Relaxed surfaces of Pt5ZnSi (P4/mmm)

Miller indices refer to the conventional cell with roughly a = 3.9 Å, c = 7.0 Å. A slab's termination, or an adsorbate's site, needn't be the most stable one. Unless it was free, the lattice is the bulk crystal's, which may come from another functional.

A (112) slab (25 Pt, 5 Si and 5 Zn atoms), relaxed in r2SCAN:
35
Lattice="5.5045 0 0 0 8.906 0 0 0 23.2145" pbc="T T F"
Pt 1.351 3.155 7.24
Pt 4.153 3.155 7.24
Si 2.752 1.074 7.316
Pt 0 5.513 7.278
Zn 2.752 5.572 7.353
Pt 1.377 7.948 7.437
Pt 4.127 7.948 7.437
Pt 1.366 1.34 9.274
Pt 4.139 1.34 9.274
Si 0 8.237 9.387
Zn 0 3.83 9.501
Pt 2.752 3.771 9.518
Pt 1.374 6.218 9.642
Pt 4.13 6.218 9.642
Pt 1.371 8.559 11.403
Pt 4.134 8.559 11.403
Pt 0 2.102 11.607
Zn 2.752 2.102 11.607
Si 2.752 6.555 11.607
Pt 1.371 4.55 11.812
Pt 4.134 4.55 11.812
Pt 1.374 6.892 13.572
Pt 4.13 6.892 13.572
Zn 0 0.373 13.714
Pt 2.752 0.433 13.697
Si 0 4.873 13.828
Pt 1.366 2.863 13.94
Pt 4.139 2.863 13.94
Pt 1.377 5.161 15.777
Pt 4.127 5.161 15.777
Si 2.752 3.129 15.898
Zn 2.752 7.537 15.862
Pt 0 7.596 15.936
Pt 1.351 1.048 15.974
Pt 4.153 1.048 15.974

A (001) slab (20 Pt, 4 Si and 4 Zn atoms), relaxed in r2SCAN with the first 10 atoms held:
28
Lattice="5.5045 0 0 0 5.5045 0 0 0 26.1971" pbc="T T F"
Pt 0 0 12.086
Zn 2.752 0 12.086
Zn 0 2.752 12.086
Pt 2.752 2.752 12.086
Pt 1.376 1.376 14.111
Pt 4.128 1.376 14.111
Pt 1.376 4.128 14.111
Pt 4.128 4.128 14.111
Si 0 0 15.587
Si 2.752 2.752 15.587
Pt 1.752 1.001 7.184
Pt 4.504 1.752 7.184
Pt 1.001 3.753 7.184
Pt 3.753 4.504 7.184
Si 0 0 8.537
Si 2.752 2.752 8.537
Pt 1.381 1.371 10.09
Pt 4.133 1.381 10.09
Pt 1.371 4.124 10.09
Pt 4.124 4.133 10.09
Pt 1.375 1.377 17.056
Pt 4.127 1.375 17.056
Pt 1.377 4.13 17.056
Pt 4.13 4.127 17.056
Zn 2.752 0 18.957
Zn 0 2.752 18.957
Pt 0 0 19.076
Pt 2.752 2.752 19.076

A (111) slab (40 Pt, 8 Si and 8 Zn atoms), relaxed in r2SCAN:
56
Lattice="5.5045 0 0 0 15.0456 0 0 0 24.4658" pbc="T T F"
Si 0 2.931 7.734
Pt 1.394 1.082 7.784
Pt 4.111 1.082 7.784
Pt 1.42 8.923 8.07
Pt 4.085 8.923 8.07
Pt 0 6.632 8.377
Zn 0 13.887 8.395
Zn 2.752 6.635 8.454
Pt 2.752 13.855 8.542
Pt 1.399 4.361 8.905
Pt 4.106 4.361 8.905
Pt 1.415 11.569 8.919
Pt 4.089 11.569 8.919
Si 2.752 2.276 9.438
Si 0 9.764 9.77
Pt 1.389 0.368 10.411
Pt 4.115 0.368 10.411
Pt 1.367 7.839 10.565
Pt 4.137 7.839 10.565
Zn 0 5.526 10.938
Pt 0 13.016 10.867
Zn 2.752 12.976 11.011
Pt 2.752 5.488 11.123
Pt 1.39 3.068 11.335
Pt 4.115 3.068 11.335
Pt 1.38 10.663 11.55
Pt 4.124 10.663 11.55
Si 0 1.245 12.174
Si 2.752 8.766 12.292
Pt 1.372 14.393 12.916
Pt 4.133 14.393 12.916
Pt 1.362 6.943 13.131
Pt 4.142 6.943 13.131
Pt 0 4.523 13.343
Zn 2.752 4.485 13.528
Zn 0 12.081 13.455
Pt 2.752 12.04 13.599
Pt 1.385 2.172 13.901
Pt 4.12 2.172 13.901
Pt 1.363 9.643 14.055
Pt 4.141 9.643 14.055
Si 2.752 0.247 14.696
Si 0 7.735 15.028
Pt 1.337 13.488 15.547
Pt 4.168 13.488 15.547
Pt 1.354 5.65 15.561
Pt 4.151 5.65 15.561
Pt 0 11.201 15.924
Zn 0 3.375 16.012
Pt 2.752 3.379 16.089
Zn 2.752 11.17 16.07
Pt 1.332 1.088 16.395
Pt 4.172 1.088 16.395
Si 2.752 7.08 16.732
Pt 1.358 8.929 16.681
Pt 4.146 8.929 16.681

A (113) slab (60 Pt, 12 Si and 12 Zn atoms), relaxed in r2SCAN:
84
Lattice="5.5045 0 0 0 21.6511 0 0 0 24.8999" pbc="T T F"
Pt 2.752 19.593 7.294
Zn 0 19.817 7.321
Pt 1.387 0.331 7.794
Pt 4.117 0.331 7.794
Pt 1.38 11.262 7.874
Pt 4.124 11.262 7.874
Si 0 2.281 8.031
Si 2.752 13.227 8.112
Pt 1.4 4.288 8.338
Pt 4.104 4.288 8.338
Pt 1.331 15.199 8.406
Pt 4.174 15.199 8.406
Pt 0 17.567 8.606
Zn 2.752 17.44 8.77
Pt 2.752 6.532 8.916
Zn 0 6.623 8.97
Pt 1.393 8.904 9.431
Pt 4.112 8.904 9.431
Pt 1.372 19.808 9.641
Pt 4.133 19.808 9.641
Si 2.752 0.18 9.776
Si 0 10.874 9.777
Pt 1.38 2.155 10.038
Pt 4.124 2.155 10.038
Pt 1.355 12.972 10.079
Pt 4.149 12.972 10.079
Pt 0 4.525 10.698
Zn 2.752 4.557 10.726
Pt 2.752 15.272 10.747
Zn 0 15.364 10.734
Pt 1.376 17.639 11.244
Pt 4.129 17.639 11.244
Pt 1.364 6.902 11.366
Pt 4.141 6.902 11.366
Si 2.752 8.897 11.467
Si 0 19.644 11.658
Pt 1.369 0.037 11.785
Pt 4.135 0.037 11.785
Pt 1.376 10.875 11.795
Pt 4.129 10.875 11.795
Zn 0 2.448 12.416
Pt 2.752 2.422 12.438
Zn 2.752 13.235 12.484
Pt 0 13.261 12.462
Pt 1.376 4.808 13.105
Pt 4.128 4.808 13.105
Pt 1.383 15.646 13.115
Pt 4.121 15.646 13.115
Si 2.752 17.69 13.242
Si 0 6.786 13.433
Pt 1.389 8.781 13.534
Pt 4.116 8.781 13.534
Pt 1.376 19.696 13.656
Pt 4.128 19.696 13.656
Zn 2.752 0.319 14.166
Pt 0 0.411 14.153
Zn 0 11.126 14.174
Pt 2.752 11.158 14.202
Pt 1.397 2.711 14.821
Pt 4.108 2.711 14.821
Pt 1.372 13.528 14.862
Pt 4.133 13.528 14.862
Si 2.752 4.809 15.123
Si 0 15.503 15.124
Pt 1.381 17.526 15.259
Pt 4.124 17.526 15.259
Pt 1.359 6.779 15.469
Pt 4.145 6.779 15.469
Zn 2.752 9.06 15.93
Pt 0 9.151 15.984
Zn 0 19.894 16.13
Pt 2.752 19.767 16.294
Pt 1.421 0.484 16.494
Pt 4.083 0.484 16.494
Pt 1.352 11.395 16.562
Pt 4.153 11.395 16.562
Si 0 2.456 16.788
Si 2.752 13.402 16.869
Pt 1.372 4.421 17.026
Pt 4.132 4.421 17.026
Pt 1.365 15.352 17.106
Pt 4.14 15.352 17.106
Zn 2.752 17.517 17.579
Pt 0 17.741 17.606
